Relaxed surfaces of V2N (P-31m)

Miller indices refer to the conventional cell with roughly a = 4.9 Å, c = 4.5 Å. A slab's termination, or an adsorbate's site, needn't be the most stable one. Unless it was free, the lattice is the bulk crystal's, which may come from another functional.

A (11-21) slab (30 N and 60 V atoms), relaxed in r2SCAN:
90
Lattice="6.6464 0 0 -2.5703 13.042 0 0 0 25.2848" pbc="T T F"
N 0.009 0 7.464
N 0.232 3.466 8.188
N 2.059 5.644 8.18
N -1.038 9.912 8.157
V -1.262 11.92 8.206
N 0.75 12.125 8.163
V 4.976 3.444 8.445
V 0.063 5.472 8.372
V 1.758 7.525 8.401
V 3.702 9.861 8.436
V 2.966 0.953 8.501
V 0.413 1.504 8.484
V 2.705 12.317 8.479
V 2.122 3.729 8.627
V 3.973 5.785 8.595
V -0.799 8.008 8.589
V 0.849 10.226 8.616
N 3.538 2.568 9.384
N 2.255 9.069 9.424
V 4.923 1.407 10.329
V 0.098 3.58 10.317
V 1.872 5.735 10.324
V -1.163 10.083 10.298
V 0.605 12.225 10.29
V 3.642 7.941 10.384
N 0.24 1.6 10.464
N 3.846 5.975 10.514
N -1.031 8.106 10.508
N 2.572 12.484 10.457
V -2.109 12.673 10.587
V 2.19 1.834 10.668
V 4.018 4.008 10.698
V -0.83 6.143 10.661
V 0.93 8.312 10.7
V 2.723 10.53 10.674
N 0.511 5.047 11.598
N -0.773 11.562 11.553
V 0.056 1.804 12.445
V 2.324 12.64 12.441
V 1.867 3.933 12.503
V 3.604 6.115 12.49
V -1.227 8.316 12.484
V 0.577 10.453 12.48
N 2.026 1.961 12.636
N 3.837 4.148 12.649
N 0.75 8.478 12.649
N 2.543 10.672 12.635
V 3.996 2.175 12.782
V -0.839 4.304 12.839
V 0.969 6.51 12.844
V 2.716 8.697 12.805
V -2.126 10.835 12.8
V -0.311 13.035 12.795
N 5.352 1.061 13.687
N 4.066 7.588 13.732
V 1.845 2.101 14.587
V 3.674 4.274 14.617
V 0.57 8.621 14.611
V 2.363 10.838 14.584
V -2.523 13.008 14.624
V -1.245 6.478 14.698
N 2.017 0.134 14.771
N 5.623 4.508 14.821
N 0.721 6.666 14.827
N 4.324 11.045 14.777
V -0.349 11.209 14.901
V 3.991 0.373 14.96
V 5.765 2.528 14.967
V 0.94 4.701 14.956
V 2.688 6.926 14.995
V 4.456 9.067 14.986
N 2.325 3.54 15.9
N 1.038 10.082 15.861
V 1.89 0.323 16.69
V 3.742 2.379 16.658
V 2.444 8.925 16.669
V 4.092 11.143 16.696
V 0.887 2.665 16.84
V 5.45 4.604 16.801
V 2.898 5.155 16.784
V 0.588 6.834 16.806
V -0.409 9.29 16.849
V 5.801 0.637 16.913
V 1.535 11.625 16.884
N 3.804 0.464 17.105
N 5.631 2.643 17.097
N 2.543 7.025 17.122
V 4.555 7.231 17.078
N 4.331 9.238 17.128
N -0.792 6.108 17.82

A (10-11) slab (12 N and 24 V atoms), relaxed in r2SCAN:
36
Lattice="4.874 0 0 2.437 6.1836 0 0 0 26.3891" pbc="T T F"
V 6.429 6.046 7.508
N 2.372 0.747 7.875
V 3.268 2.482 8.108
V 4.138 5.13 8.422
N 4.926 3.341 8.454
V 0.823 1.541 8.794
N 2.46 5.914 9.128
V 1.636 4.091 9.305
V 3.252 0.556 9.858
V 4.03 3.137 10.381
V 3.24 5.807 10.888
N 2.424 4.004 11.14
V 1.593 2.21 11.345
N 2.433 0.429 11.654
V 5.697 4.833 11.956
N 4.879 3.047 12.177
V 4.063 1.254 12.41
V 3.259 3.886 12.94
V 1.615 0.258 13.449
V 5.685 2.89 13.979
N 4.869 1.097 14.212
V 6.488 5.494 14.433
N 2.441 3.715 14.735
V 3.281 1.934 15.044
N 2.45 0.14 15.249
V 4.071 4.521 15.501
V 0.844 1.007 16.008
V 1.622 3.588 16.531
V 3.238 0.053 17.084
N 4.851 4.413 17.261
V 4.051 2.603 17.596
N 4.822 0.803 17.935
V 3.173 5.197 17.967
V 1.606 1.662 18.281
N 2.502 3.397 18.514
V 5.756 4.281 18.881

A (20-21) slab (18 N and 36 V atoms), relaxed in r2SCAN:
54
Lattice="4.874 0 0 2.437 9.9747 0 0 0 25.7604" pbc="T T F"
V 4.01 9.924 7.591
N 4.802 0.78 7.709
V 3.281 7.254 8.009
N 4.936 8.239 7.994
V 3.895 4.49 8.122
N 2.336 5.563 8.245
V 3.437 1.903 8.367
V 6.515 9.178 8.595
V 5.691 6.606 8.909
V 1.673 4.002 9.269
V 0.812 1.289 9.487
N 4.871 4.954 9.687
V 4.041 8.633 9.863
N 2.416 2.324 9.978
V 3.25 5.961 10.175
N 2.419 9.654 10.358
V 4.077 3.317 10.492
V 3.239 0.722 10.82
V 6.471 8.007 11.086
V 5.668 5.402 11.445
N 4.877 9.061 11.626
V 1.611 2.702 11.78
N 2.43 6.402 11.919
V 0.817 0.126 12.083
N 4.872 3.762 12.247
V 4.069 7.416 12.381
V 3.25 4.797 12.749
V 4.061 2.127 13.011
V 5.679 9.483 13.379
N 2.439 3.162 13.513
V 6.494 6.798 13.677
N 4.881 0.522 13.842
V 5.7 4.223 13.98
N 4.871 7.838 14.135
V 1.643 1.522 14.316
V 3.277 8.891 14.674
V 4.072 6.202 14.94
V 3.234 3.607 15.269
N 2.455 7.245 15.402
V 4.061 0.963 15.585
N 4.895 4.601 15.782
V 5.707 8.266 15.897
N 2.44 1.97 16.073
V 1.625 5.636 16.273
V 0.764 2.922 16.492
V 1.62 0.318 16.852
V 3.233 7.721 17.165
V 3.874 5.021 17.393
N 4.975 1.361 17.515
V 3.416 2.434 17.638
N 4.812 8.659 17.766
V 6.467 9.645 17.751
N 2.509 6.144 18.051
V 5.738 6.975 18.169

A (2-1-11) slab (15 N and 30 V atoms), relaxed in r2SCAN:
45
Lattice="6.6464 0 0 1.2851 6.521 0 0 0 25.2848" pbc="T T F"
N 2.808 5.999 7.416
V 1.535 4.89 8.162
N 6.178 5.017 8.165
V 3.143 2.632 8.322
V 5.167 0.402 8.433
V 1.187 0.955 8.496
V 4.188 5.31 8.49
V 5.999 3.15 8.679
N 4.61 1.978 9.397
N 2.842 4.165 9.416
V 3.237 0.828 10.31
V 1.421 3.025 10.315
V 6.313 5.185 10.29
N 1.278 1.059 10.485
V 5.974 1.29 10.697
V 4.18 3.444 10.681
V 2.42 5.614 10.69
N 4.61 0.143 11.581
N 1.043 4.497 11.57
V 6.319 3.368 12.44
V 4.518 5.548 12.434
V 1.431 1.18 12.475
N 4.357 3.582 12.642
V 2.396 3.797 12.844
V 7.284 5.985 12.81
V 4.197 1.617 12.85
N 2.82 0.501 13.704
N 1.026 2.668 13.715
V 6.295 1.551 14.595
V 4.535 3.721 14.603
V 2.74 5.875 14.587
N 7.437 6.106 14.8
V 2.402 1.98 14.995
V 7.293 4.14 14.969
V 5.478 6.337 14.975
N 5.873 3 15.869
N 4.104 5.187 15.888
V 2.716 4.015 16.606
V 4.527 1.855 16.795
V 7.528 6.21 16.789
V 2.263 0.242 16.851
V 5.571 4.533 16.962
N 2.536 2.148 17.12
V 0.534 2.275 17.123
N 5.906 1.166 17.869

A (20-23) slab (27 N and 54 V atoms), relaxed in r2SCAN:
81
Lattice="4.874 0 0 2.437 15.5573 0 0 0 25.3751" pbc="T T F"
N 2.173 5.262 7.596
V 6.332 15.443 7.586
V 1.303 3.544 7.728
N 2.633 8.778 7.801
V 3.097 6.883 7.882
N 2.323 12.279 7.937
V 1.74 10.47 8.081
V 3.18 13.908 8.309
V 4.04 2.022 8.396
V 5.599 5.893 8.663
N 4.905 11.087 8.736
V 4.13 9.336 8.812
N 4.883 14.735 8.777
V 1.557 0.955 9.002
V 5.648 12.864 8.971
N 2.408 2.806 9.129
V 3.213 4.641 9.224
V 1.629 8.129 9.494
V 3.254 11.65 9.657
V 6.45 15.415 9.924
N 4.854 1.678 10.074
V 0.796 3.489 10.121
N 4.809 5.254 10.303
V 4.003 7.047 10.36
N 4.893 8.82 10.491
V 5.699 10.628 10.578
V 4.058 14.29 10.678
V 3.191 2.377 10.931
V 1.614 5.88 11.194
N 2.411 7.694 11.295
V 3.248 9.487 11.4
N 2.468 11.315 11.437
V 6.518 13.12 11.458
N 2.46 14.924 11.654
V 0.793 1.196 11.778
V 4.014 4.73 11.996
V 5.668 8.378 12.207
V 4.121 11.967 12.297
N 4.904 13.772 12.427
V 3.271 0.019 12.583
N 2.437 1.814 12.688
V 1.603 3.61 12.792
N 2.407 5.414 12.948
V 3.19 7.219 13.078
V 6.517 10.808 13.168
V 3.297 14.456 13.38
V 4.081 2.433 13.597
N 4.851 4.262 13.721
V 5.667 6.067 13.918
N 4.843 7.872 13.938
V 4.063 9.699 13.975
N 4.9 11.492 14.08
V 5.697 13.306 14.181
V 1.683 1.251 14.444
V 3.253 4.897 14.697
V 1.612 8.558 14.797
N 2.418 10.366 14.884
V 3.308 12.139 15.015
N 2.502 13.932 15.072
V 4.078 0.14 15.254
N 4.894 1.951 15.301
V 0.861 3.771 15.451
V 4.057 7.536 15.718
V 5.682 11.057 15.882
N 2.466 0.823 16.246
V 4.098 14.545 16.151
V 3.317 2.674 16.373
V 1.663 6.322 16.404
N 2.428 4.451 16.599
N 2.406 8.099 16.64
V 3.181 9.85 16.563
V 6.586 13.293 16.712
V 0.834 1.607 16.98
V 4.131 5.278 17.066
V 5.571 8.716 17.294
N 4.987 6.907 17.438
V 4.214 12.303 17.493
V 3.571 0.085 17.647
N 4.678 10.408 17.574
V 0.979 3.744 17.789
N 5.138 13.924 17.779

A (11-21) slab (15 N and 30 V atoms), relaxed in r2SCAN with the first 18 atoms held:
45
Lattice="6.6464 0 0 1.2851 6.521 0 0 0 24.3894" pbc="T T F"
V 3.144 0.743 10.32
V 1.337 2.941 10.32
V 6.216 5.11 10.344
N 5.11 0.559 10.497
N 1.536 4.906 10.497
V 0.431 0.354 10.65
V 5.31 2.524 10.675
V 3.503 4.722 10.675
N 1.787 1.469 11.57
V 4.911 0.415 12.465
V 3.144 2.585 12.489
V 1.357 4.738 12.465
N 5.11 2.38 12.642
N 3.323 4.554 12.642
V 7.077 2.196 12.819
V 5.29 4.349 12.795
V 3.523 6.519 12.819
N 6.646 5.464 13.715
N 0.003 0.002 7.483
N 3.321 0.898 8.192
V 1.318 1.084 8.236
N 1.524 3.085 8.192
V 5.27 0.707 8.516
V 6.262 3.118 8.474
V 1.713 5.034 8.516
V 4.27 5.541 8.474
V 3.399 2.794 8.64
N 4.816 3.96 9.407
V 4.944 2.219 14.601
V 3.133 4.421 14.601
V 0.055 0.045 14.652
N 6.907 2.009 14.8
N 3.307 6.388 14.8
V 2.236 1.839 14.925
V 7.056 3.991 14.973
V 5.28 6.151 14.973
N 3.619 2.976 15.894
V 6.693 1.932 16.717
V 5.033 4.138 16.66
V 3.19 6.193 16.717
V 4.144 1.414 16.888
V 2.188 3.792 16.888
V 7.121 5.855 16.923
N 6.931 3.849 17.116
N 5.117 6.056 17.116

A (2-1-12) slab (21 N and 42 V atoms), relaxed in r2SCAN:
63
Lattice="6.6464 0 0 0 8.442 0 0 0 25.0483" pbc="T T F"
V 0.159 0 7.442
N 1.343 4.221 7.423
N 4.664 2.727 7.562
V 6.552 2.814 7.567
V 6.552 5.628 7.567
N 4.664 5.715 7.562
V 2.328 0 7.895
V 2.763 2.885 7.912
V 2.763 5.557 7.912
V 4.703 4.221 8.895
V 4.757 1.387 8.96
V 4.757 7.055 8.96
N 6.138 0 9.247
N 2.805 1.405 9.186
N 2.805 7.037 9.186
V 0.837 1.441 9.495
V 0.881 4.221 9.492
V 0.837 7.001 9.495
V 2.987 0 10.589
V 3.001 2.787 10.609
V 3.001 5.655 10.609
N 4.358 4.221 10.842
N 1.041 2.823 10.896
N 1.041 5.619 10.896
V 5.712 2.797 11.088
V 5.712 5.645 11.088
V 5.691 0 11.16
V 1.212 1.422 12.283
V 1.257 4.221 12.277
V 1.212 7.02 12.283
N 2.57 0 12.524
N 5.893 1.427 12.524
N 5.893 7.015 12.524
V 3.929 1.422 12.766
V 3.883 4.221 12.771
V 3.929 7.02 12.766
V 6.096 0 13.888
V 6.075 2.797 13.96
V 6.075 5.645 13.96
N 4.099 2.823 14.152
N 0.782 4.221 14.207
N 4.099 5.619 14.152
V 2.14 2.787 14.439
V 2.14 5.655 14.439
V 2.154 0 14.459
V 4.303 1.441 15.553
V 4.259 4.221 15.556
V 4.303 7.001 15.553
N 5.649 0 15.801
N 2.336 1.405 15.862
N 2.336 7.037 15.862
V 0.383 1.387 16.088
V 0.383 7.055 16.088
V 0.438 4.221 16.153
V 2.378 2.885 17.137
V 2.378 5.557 17.137
V 2.812 0 17.153
N 0.477 2.727 17.486
V 5.235 2.814 17.481
V 5.235 5.628 17.481
N 0.477 5.715 17.486
V 4.982 0 17.607
N 3.797 4.221 17.625

A (3-1-22) slab (24 N and 48 V atoms), relaxed in r2SCAN:
72
Lattice="6.6464 0 0 0.502 10.7327 0 0 0 24.9802" pbc="T T F"
V 6.93 10.564 7.504
N 1.996 5.254 7.635
N 3.594 2.205 7.777
V 3.786 0.268 8.02
V 1.667 2.013 7.966
V 3.331 4.106 8.181
N 5.547 9.485 8.206
V 5.51 2.305 8.267
V 0.643 4.387 8.581
V 5.265 5.922 8.727
N 0.253 1.021 8.831
V 2.39 6.48 9.01
N 2.272 8.429 9.091
V 6.956 8.402 9.117
V 4.223 8.604 9.399
V 2.152 10.381 9.384
N 3.779 5.232 9.704
V 3.395 1.804 9.889
V 6.064 10.73 9.897
N 5.599 7.324 10.054
V 5.19 3.889 10.326
V 0.654 2.148 10.362
N 0.507 4.098 10.544
V 0.354 6.053 10.73
V 2.465 4.298 10.815
N 2.032 0.833 10.969
V 4.225 6.445 11.185
V 2.147 8.153 11.187
N 3.819 3.004 11.431
V 6.023 8.508 11.597
V 3.892 10.263 11.568
N 5.852 10.46 11.839
V 5.181 1.698 12.021
V 1.171 10.646 12.077
N 0.756 7.253 12.273
V 2.443 2.057 12.477
V 0.348 3.831 12.503
N 2.538 9.368 12.707
V 2.122 5.974 12.903
V 4.256 4.19 12.959
N 4.087 6.161 13.142
V 6.047 6.357 13.412
V 3.916 8.113 13.384
N 5.619 2.884 13.549
V 1.146 8.468 13.793
V 5.714 10.176 13.795
N 0.759 5.055 14.011
V 0.326 1.59 14.165
V 2.939 10.568 14.25
N 2.284 1.79 14.436
V 2.137 3.74 14.618
V 4.247 1.999 14.654
N 4.34 9.297 14.926
V 6.042 4.084 15.091
V 3.876 5.891 15.084
N 5.659 0.656 15.276
V 1.141 6.24 15.596
V 5.717 8.017 15.581
N 1.021 8.192 15.889
V 2.983 8.218 15.863
V 0.904 10.141 15.971
N 2.538 4.867 16.149
V 4.674 10.699 16.253
V 2.148 1.501 16.399
V 3.928 3.583 16.713
V 6.106 1.782 16.799
N 4.392 7.136 16.774
V 1.124 3.875 17.014
V 5.652 5.62 16.961
N 5.844 3.683 17.203
N 0.795 0.634 17.345
V 3.01 6.057 17.476

A (20-23) slab (27 N and 54 V atoms), relaxed in r2SCAN:
81
Lattice="4.874 0 0 2.437 15.5573 0 0 0 26.1742" pbc="T T F"
V 3.133 1.86 7.842
N 4.883 2.732 8.108
V 3.792 9.338 8.057
N 2.49 14.743 8.104
V 0.735 0.888 8.195
N 4.722 6.231 8.339
V 4.061 4.47 8.506
V 5.561 7.841 8.752
V 3.967 11.573 8.837
V 5.758 15.265 8.876
V 1.616 3.269 9.122
N 2.394 5.072 9.185
N 2.396 8.675 9.262
V 3.183 6.837 9.411
V 6.467 10.463 9.49
N 2.391 12.271 9.565
V 3.218 14.071 9.665
V 4.04 2.129 9.973
V 5.657 5.642 10.097
V 4.017 9.358 10.361
N 4.887 11.169 10.459
V 5.738 12.964 10.53
V 1.62 0.991 10.637
N 4.866 14.745 10.596
N 2.421 2.792 10.876
V 3.235 4.591 10.994
V 1.609 8.23 11.141
V 3.278 11.824 11.376
V 6.515 15.39 11.516
N 4.907 1.625 11.686
V 0.823 3.446 11.824
N 4.872 5.263 11.87
V 4.052 7.066 11.918
N 4.884 8.858 12.109
V 5.685 10.67 12.172
V 4.043 14.221 12.322
V 3.267 2.314 12.591
V 1.646 5.929 12.743
N 2.442 7.723 12.897
V 3.276 9.505 13.048
N 2.437 11.311 13.087
V 6.472 13.117 13.126
N 2.432 14.899 13.277
V 0.791 1.135 13.431
V 4.044 4.751 13.583
V 5.705 8.401 13.852
V 4.063 11.952 14.002
N 4.864 13.763 14.065
N 2.439 1.802 14.304
V 5.696 15.556 14.257
V 1.614 3.618 14.35
N 2.404 5.44 14.488
V 3.233 7.232 14.658
V 6.47 10.798 14.798
V 3.265 14.391 15.033
V 4.076 2.474 15.18
N 4.89 4.273 15.298
V 5.691 6.074 15.537
N 4.882 7.877 15.578
V 4.01 9.658 15.644
N 4.861 11.452 15.715
V 5.731 13.264 15.813
V 1.654 1.422 16.078
V 3.271 4.935 16.201
V 1.656 8.551 16.509
N 2.483 10.351 16.609
V 3.281 12.159 16.684
V 4.128 0.227 16.763
N 2.478 13.947 16.912
N 4.917 1.992 16.989
V 0.821 3.796 17.052
V 3.99 7.357 17.299
V 5.781 11.049 17.338
V 4.187 14.781 17.422
V 3.25 2.594 17.668
N 2.589 0.833 17.835
V 1.702 6.177 17.98
N 2.428 4.333 18.067
N 2.384 7.879 18.071
V 5.956 13.284 18.118
V 4.178 5.204 18.332

A (30-32) slab (27 N and 54 V atoms), relaxed in r2SCAN:
81
Lattice="4.874 0 0 0 15.97 0 0 0 25.3574" pbc="T T F"
V 1.58 10.118 7.543
V 1.583 15.509 7.602
N 4.827 11.067 7.731
V 0.868 12.797 7.677
N 4.81 0.349 7.804
N 2.514 13.784 7.791
V 3.283 12.05 8.481
V 4.091 14.644 8.498
V 3.453 1.399 8.596
V 4.13 9.435 8.606
V 3.884 4.032 8.68
V 3.249 6.793 8.821
N 2.325 5.075 8.923
N 0.043 7.693 8.996
N 2.469 10.341 9.159
V 0.82 0.643 9.632
V 0.806 6.006 9.708
V 1.631 8.59 9.685
V 0.822 11.28 9.714
V 1.61 13.941 9.697
V 1.682 3.38 9.756
N 2.419 1.622 10.238
N 4.871 4.277 10.291
N 4.865 14.912 10.305
V 4.082 2.551 10.866
V 3.244 5.222 10.89
V 4.026 7.866 10.927
V 3.245 10.574 10.903
V 4.039 13.196 10.85
V 3.242 15.899 10.881
N 2.42 8.857 11.503
N 0 11.512 11.498
N 2.441 14.181 11.491
V 1.598 7.135 12.044
V 1.614 1.777 12.068
V 0.801 4.5 12.088
V 0.821 9.825 12.144
V 1.629 12.469 12.076
V 0.821 15.16 12.067
N 4.872 2.767 12.659
N 2.437 5.44 12.679
N 0.002 8.113 12.698
V 4.053 1.056 13.213
V 3.276 3.745 13.313
V 4.073 6.381 13.269
V 3.26 9.103 13.289
V 4.053 11.69 13.29
V 3.245 14.382 13.282
N 2.454 2.024 13.854
N 2.433 12.669 13.866
N 0 15.339 13.859
V 0.848 3.015 14.43
V 1.629 0.307 14.455
V 1.63 5.659 14.468
V 0.792 8.33 14.491
V 1.632 10.952 14.476
V 0.835 13.655 14.507
N 0.003 6.604 15.066
N 2.455 9.259 15.119
N 0.009 11.939 15.053
V 4.068 4.875 15.649
V 3.192 7.501 15.601
V 4.052 15.571 15.643
V 3.243 2.291 15.672
V 4.054 10.238 15.726
V 3.264 12.91 15.66
N 2.405 0.539 16.199
N 4.831 3.188 16.361
N 2.549 5.806 16.434
V 1.625 4.087 16.537
V 0.99 6.849 16.677
V 0.744 1.446 16.751
V 1.421 9.482 16.762
V 0.783 12.207 16.859
V 1.591 14.8 16.876
N 0.064 10.532 17.553
N 2.36 13.067 17.567
N 0.047 15.784 17.627
V 4.006 14.054 17.68
V 3.294 0.762 17.814
V 3.291 11.342 17.756

A (21-32) slab (24 N and 48 V atoms), relaxed in r2SCAN with the first 29 atoms held:
72
Lattice="6.6464 0 0 -0.502 10.7327 0 0 0 25.2011" pbc="T T F"
N 0.251 3.487 10.536
V 2.218 3.317 10.727
V 0.071 1.527 10.78
N 2.038 1.357 10.97
V 4.005 1.212 11.181
V 1.337 10.129 11.19
N 3.574 4.594 11.405
V 3.144 7.976 11.629
V 5.31 9.791 11.62
N 5.11 7.831 11.839
V 0.431 7.661 12.03
V 4.931 5.871 12.083
N 0.251 5.701 12.274
V 0.051 3.74 12.493
V 2.218 5.556 12.484
N 1.787 8.937 12.708
V 1.859 1.586 12.932
V 4.025 3.402 12.923
N 3.825 1.441 13.143
V 5.792 1.271 13.333
V 3.144 10.214 13.386
N 5.11 10.044 13.577
V 4.911 8.083 13.796
V 0.431 9.899 13.787
N 0.502 2.548 14.011
V 0.071 5.929 14.235
V 2.238 7.745 14.227
N 2.038 5.784 14.446
V 4.005 5.614 14.637
V 5.71 8.102 7.66
N 3.285 5.398 7.756
V 3.545 7.293 7.843
V 1.373 5.519 8.034
N 5.127 3.321 8.195
V 5.196 5.289 8.239
V 3.13 3.519 8.364
V 0.395 3.282 8.62
N -0.05 6.656 8.663
V 4.844 1.516 8.756
V 2.3 1.097 9.067
N 1.564 9.907 9.061
V -0.338 10.025 9.148
V 1.325 7.973 9.409
V 3.469 9.701 9.426
N 3.278 7.745 9.685
V 3.14 5.785 9.894
V 5.26 7.58 9.888
N 5.359 0.215 10.08
V 4.935 3.673 10.313
V 0.428 5.463 10.312
V 1.839 3.816 14.733
N 3.811 3.664 14.884
V 3.641 1.725 15.09
V 5.772 3.465 15.107
N 5.39 6.929 15.307
V 4.933 10.272 15.542
V 0.853 1.314 15.559
V 0.162 8.201 15.84
N 0.229 10.122 15.814
V 2.206 10.004 15.877
V 3.947 7.923 16.092
N 2.051 8.061 16.338
V 1.864 6.079 16.418
V 5.917 5.59 16.552
N 4.16 0.482 16.711
V 3.646 3.916 16.859
V 5.57 1.864 17.099
V 0.935 3.663 17.199
N 5.592 3.798 17.202
V 2.661 1.584 17.274
N 0.776 1.757 17.565
N 2.289 4.824 17.737

A (10-12) slab (36 N and 72 V atoms), relaxed in r2SCAN:
108
Lattice="9.5753 0 0 0 9.748 0 0 0 26.5119" pbc="T T F"
N 0.19 9.734 7.437
V 1.818 0.785 7.796
V 1.772 5.659 7.849
N 3.598 0.167 7.891
N 3.548 5.034 7.908
V 6.68 1.105 7.959
V 6.736 5.972 7.958
V 0.469 8.134 8.329
V 0.506 3.311 8.413
N 2.246 2.489 8.545
V 5.102 4.188 8.492
V 5.111 9.055 8.548
N 2.245 7.338 8.559
V 8.851 0.772 8.92
V 3.989 1.718 9.024
V 8.857 5.659 9.008
V 3.998 6.584 9.029
N 5.856 2.471 9.093
N 5.873 7.33 9.103
V 2.694 4.107 9.543
V 2.69 8.968 9.526
V 7.594 3.292 9.557
V 7.594 8.168 9.601
N 9.356 2.442 9.938
N 9.346 7.317 9.969
V 6.405 0.856 10.261
V 1.566 1.649 10.304
V 6.399 5.71 10.26
V 1.553 6.513 10.306
N 8.161 0.006 10.629
N 8.16 4.875 10.649
V 5.173 3.263 10.906
V 5.18 8.137 10.915
V 0.351 4.065 10.993
V 0.346 8.938 10.979
N 2.132 0.007 11.258
N 2.132 4.884 11.274
V 3.921 0.821 11.519
V 3.918 5.7 11.521
V 8.719 1.628 11.601
V 8.714 6.497 11.629
N 5.673 4.872 11.94
N 5.677 9.747 11.944
V 2.664 3.223 12.223
V 2.667 8.102 12.223
V 7.456 4.071 12.28
V 7.458 8.95 12.286
N 4.431 2.417 12.585
N 4.43 7.294 12.59
V 1.417 0.827 12.915
V 1.409 5.71 12.923
V 6.202 1.608 12.965
V 6.199 6.485 12.969
N 7.99 2.433 13.248
N 7.983 7.315 13.264
V 0.199 3.263 13.543
V 0.196 8.14 13.546
V 4.988 4.038 13.589
V 4.981 8.921 13.597
N 1.968 2.454 13.922
N 1.966 7.331 13.927
V 8.515 0.798 14.226
V 8.516 5.677 14.231
V 3.73 1.646 14.289
V 3.733 6.525 14.289
N 0.721 0.001 14.568
N 0.725 4.876 14.572
V 7.259 3.251 14.883
V 7.254 8.12 14.911
V 2.48 4.048 14.991
V 2.476 8.927 14.993
N 4.266 4.864 15.238
N 4.266 9.741 15.253
V 6.051 0.81 15.533
V 6.047 5.683 15.519
V 1.217 1.611 15.597
V 1.225 6.485 15.606
N 7.813 4.873 15.863
N 7.812 9.742 15.883
V 4.844 3.235 16.206
V 4.831 8.099 16.208
V 9.574 4.038 16.252
V 9.567 8.892 16.251
N 6.627 2.431 16.543
N 6.616 7.306 16.573
V 8.379 1.58 16.911
V 3.707 0.78 16.986
V 3.703 5.641 16.968
V 8.379 6.456 16.955
N 0.524 2.418 17.409
N 0.542 7.277 17.419
V 2.399 3.164 17.482
V 7.116 4.089 17.504
V 2.409 8.03 17.487
V 7.122 8.976 17.592
V 1.287 0.693 17.964
N 4.152 2.41 17.953
V 1.295 5.56 18.02
N 4.152 7.259 17.967
V 5.891 6.437 18.099
V 5.929 1.614 18.183
V 9.237 3.776 18.553
N 2.85 4.714 18.604
V 9.293 8.643 18.553
N 2.799 9.581 18.621
V 4.626 4.089 18.663
V 4.579 8.963 18.716
N 6.207 0.014 19.075
